Relaxed structures: AlAs/In0.125Al0.875As0.9375P0.0625 on In0.9375Ga0.0625P(110)

Each layer is strained to the substrate's lattice, and an alloy is one quasirandom cell.

Bulk AlAs, strained in its (110) plane (AlAs), relaxed in r2SCAN+rVV10:
{"group": "Imm2", "cell": {"a": 3.939, "b": 4.142, "c": 5.857}, "sites": [["Al", "2a", 0, 0, 0.253], ["As", "2b", 0, 0.5, 0.497]]}

Bulk In0.125Al0.875As0.9375P0.0625, strained in its (110) plane (14 Al, 15 As, 2 In and 1 P atoms), relaxed in r2SCAN+rVV10:
32
Lattice="8.283 0 0 0 11.714 0 0 0 7.9482" pbc="T T T"
As 6.11 4.318 0.991
Al 4.152 5.875 1.006
In 8.271 5.86 1.004
As 6.212 10.244 1.007
As 2.072 10.268 0.994
Al 4.155 11.675 1.014
Al 8.27 11.678 1.012
As 2.174 4.407 1.084
As 4.131 1.446 3.005
As 0.01 1.469 2.991
Al 2.086 2.899 3.003
Al 6.197 2.881 3.006
As 4.146 7.371 2.986
Al 2.086 8.835 3.033
Al 6.201 8.789 2.995
As 0 7.455 3.076
As 2.066 4.498 4.877
As 6.214 4.412 4.967
Al 4.154 5.87 4.955
Al 8.269 5.879 4.955
P 2.081 10.28 4.966
As 6.2 10.266 4.954
Al 0.029 11.644 4.95
Al 4.11 11.635 4.951
As 4.235 1.355 6.935
As 8.19 1.379 6.945
In 2.085 2.873 6.933
Al 6.196 2.877 6.928
As 0.006 7.436 6.859
As 4.136 7.352 6.949
Al 2.085 8.833 6.901
Al 6.199 8.795 6.938

A superlattice of the two layers (60 Al, 62 As, 4 In and 2 P atoms), relaxed in r2SCAN:
128
Lattice="8.283 0 0 0 11.714 0 0 0 31.6511" pbc="T T T"
As 6.212 4.413 0.951
Al 4.154 5.875 0.979
Al 8.271 5.868 1
As 6.211 10.233 0.992
As 2.072 10.265 0.951
Al 4.157 11.673 0.992
Al 8.268 11.671 0.986
As 2.072 4.501 1.09
As 0 1.489 2.938
As 4.141 1.489 2.941
Al 6.212 2.921 2.935
Al 2.071 8.774 2.935
Al 2.071 2.922 2.978
As 4.147 7.352 2.96
As 8.277 7.354 2.967
Al 6.212 8.772 2.973
As 2.07 4.414 4.947
As 6.213 4.414 4.914
Al 0 5.844 4.924
Al 4.141 5.844 4.924
As 2.071 10.276 4.908
As 6.212 10.284 4.928
Al 0 11.709 4.917
Al 4.141 11.708 4.917
As 0 1.488 6.893
As 4.141 1.489 6.89
Al 2.071 2.916 6.907
Al 6.212 2.918 6.889
As 4.142 7.347 6.892
As 8.282 7.349 6.884
Al 2.071 8.778 6.884
Al 6.212 8.779 6.892
Al 0 5.846 8.847
As 2.07 4.42 8.868
As 6.213 4.418 8.861
Al 4.141 5.848 8.864
As 2.072 10.274 8.86
As 6.211 10.275 8.863
Al 0 11.704 8.864
Al 4.142 11.705 8.86
As 0.001 1.49 10.836
As 4.141 1.497 10.825
Al 2.07 2.923 10.835
Al 6.213 2.923 10.836
As 0 7.344 10.808
As 4.142 7.343 10.839
Al 2.071 8.773 10.832
Al 6.213 8.772 10.828
As 2.069 4.418 12.806
As 6.214 4.416 12.816
Al 4.142 5.847 12.813
Al 0 5.852 12.776
As 2.076 10.28 12.8
As 6.207 10.282 12.787
Al 0 11.704 12.807
Al 4.142 11.7 12.782
Al 2.087 2.881 14.746
As 8.282 7.429 14.667
As 4.143 1.45 14.761
As -0.001 1.481 14.785
Al 6.196 2.89 14.773
As 4.144 7.343 14.791
Al 2.086 8.798 14.78
Al 6.198 8.802 14.762
As 2.175 4.315 16.731
In 0.005 5.825 16.749
As 6.111 4.316 16.781
Al 4.137 5.84 16.767
As 2.071 10.271 16.783
As 6.212 10.279 16.753
Al 0.002 11.703 16.766
Al 4.14 11.699 16.762
Al 2.086 2.889 18.728
As 4.139 7.359 18.735
Al 6.199 8.788 18.732
As 4.131 1.439 18.771
As 0.01 1.463 18.761
Al 6.197 2.87 18.781
As 0.002 7.441 18.815
Al 2.084 8.83 18.806
As 2.067 4.494 20.604
As 6.214 4.408 20.732
Al 4.154 5.867 20.708
Al 8.269 5.877 20.706
As 6.2 10.25 20.704
P 2.08 10.271 20.736
Al 0.028 11.632 20.71
Al 4.11 11.623 20.711
As 0.007 7.425 22.621
As 4.235 1.347 22.692
As 8.189 1.372 22.699
In 2.084 2.868 22.67
Al 6.196 2.87 22.687
As 4.135 7.345 22.703
Al 2.084 8.823 22.664
Al 6.199 8.785 22.694
As 6.11 4.31 24.697
Al 4.152 5.867 24.707
In 8.272 5.854 24.725
As 6.213 10.235 24.71
As 2.071 10.261 24.7
Al 4.155 11.665 24.718
Al 8.27 11.67 24.713
As 2.175 4.395 24.782
As 4.133 1.43 26.712
As 0.009 1.46 26.689
Al 2.088 2.886 26.703
Al 6.196 2.87 26.705
As 4.146 7.366 26.683
Al 2.085 8.829 26.737
Al 6.2 8.785 26.704
As 0 7.449 26.806
As 2.068 4.489 28.576
Al 4.154 5.863 28.647
Al 0.03 11.635 28.646
As 6.214 4.407 28.656
Al 8.271 5.869 28.688
P 2.077 10.267 28.67
As 6.206 10.251 28.671
Al 4.111 11.63 28.67
As 4.235 1.386 30.643
As 8.19 1.379 30.633
Al 6.213 2.897 30.627
As 4.133 7.349 30.631
Al 2.068 8.803 30.594
Al 6.215 8.76 30.649
In 2.07 2.898 30.661
As 0.008 7.348 30.667
